Relaxed surfaces of Al2Ni2Ge (P3m1)

Miller indices refer to the conventional cell with roughly a = 4.0 Å, c = 4.8 Å. A slab's termination, or an adsorbate's site, needn't be the most stable one. Unless it was free, the lattice is the bulk crystal's, which may come from another functional.

A (0001) slab (4 Al, 2 Ge and 4 Ni atoms), relaxed in RPBE with the first 6 atoms held:
10
Lattice="4.1049 0 0 -2.0525 3.555 0 0 0 22.2936" pbc="T T F"
Ge 0 2.37 5.699
Ni 2.052 1.185 6.76
Al 0 0 7.324
Ni 0 2.37 8.19
Al 2.052 1.185 9.187
Ge 0 2.37 10.606
Ni 2.052 1.185 11.58
Al 0 0 12.491
Ni 0 2.37 13.084
Al 2.052 1.185 14.003

A (0001) slab with H added as an adsorbate (12 Al, 6 Ge, 1 H and 12 Ni atoms), relaxed in RPBE with the first 18 atoms held:
31
Lattice="0 7.11 0 -6.1574 3.555 0 0 0 22.2936" pbc="T T F"
Ge -4.105 2.37 5.699
Ge 0 2.37 5.699
Ge -2.052 5.925 5.699
Ni -2.052 1.185 6.76
Ni -4.105 4.74 6.76
Ni 0 4.74 6.76
Al 0 0 7.324
Al -2.052 3.555 7.324
Al -4.105 7.11 7.324
Ni -4.105 2.37 8.19
Ni 0 2.37 8.19
Ni -2.052 5.925 8.19
Al -2.052 1.185 9.187
Al -4.105 4.74 9.187
Al 0 4.74 9.187
Ge -4.105 2.37 10.606
Ge 0 2.37 10.606
Ge -2.052 5.925 10.606
Ni -2.052 1.185 11.559
Ni 0 4.74 11.559
Ni -4.105 4.74 11.675
Al -6.137 3.567 12.559
Al -2.073 3.567 12.559
Al -4.105 7.087 12.559
Ni -0.031 2.388 13.026
Ni -2.021 5.943 13.026
Ni -4.105 9.444 13.026
Al -2.052 1.185 13.988
Al 0 4.74 13.988
Al -4.105 4.74 14.191
H -4.105 4.74 15.788

A (0001) slab with H added as an adsorbate (12 Al, 6 Ge, 1 H and 12 Ni atoms), relaxed in RPBE with the first 18 atoms held:
31
Lattice="0 7.11 0 -6.1574 3.555 0 0 0 22.2936" pbc="T T F"
Ge -4.105 2.37 5.699
Ge 0 2.37 5.699
Ge -2.052 5.925 5.699
Ni -2.052 1.185 6.76
Ni -4.105 4.74 6.76
Ni 0 4.74 6.76
Al 0 0 7.324
Al -2.052 3.555 7.324
Al -4.105 7.11 7.324
Ni -4.105 2.37 8.19
Ni 0 2.37 8.19
Ni -2.052 5.925 8.19
Al -2.052 1.185 9.187
Al -4.105 4.74 9.187
Al 0 4.74 9.187
Ge -4.105 2.37 10.606
Ge 0 2.37 10.606
Ge -2.052 5.925 10.606
Ni -2.035 1.221 11.596
Ni -4.117 4.747 11.596
Ni -0.022 4.707 11.596
Al -0.015 0.018 12.395
Al -4.127 7.114 12.395
Al -2.054 3.556 12.506
Ni -4.13 2.385 13.106
Ni -2.077 5.939 13.106
Ni -0.017 2.38 13.233
Al -4.071 4.72 14.013
Al -0.011 4.858 13.998
Al -2.161 8.246 13.998
H -5.586 5.595 14.672
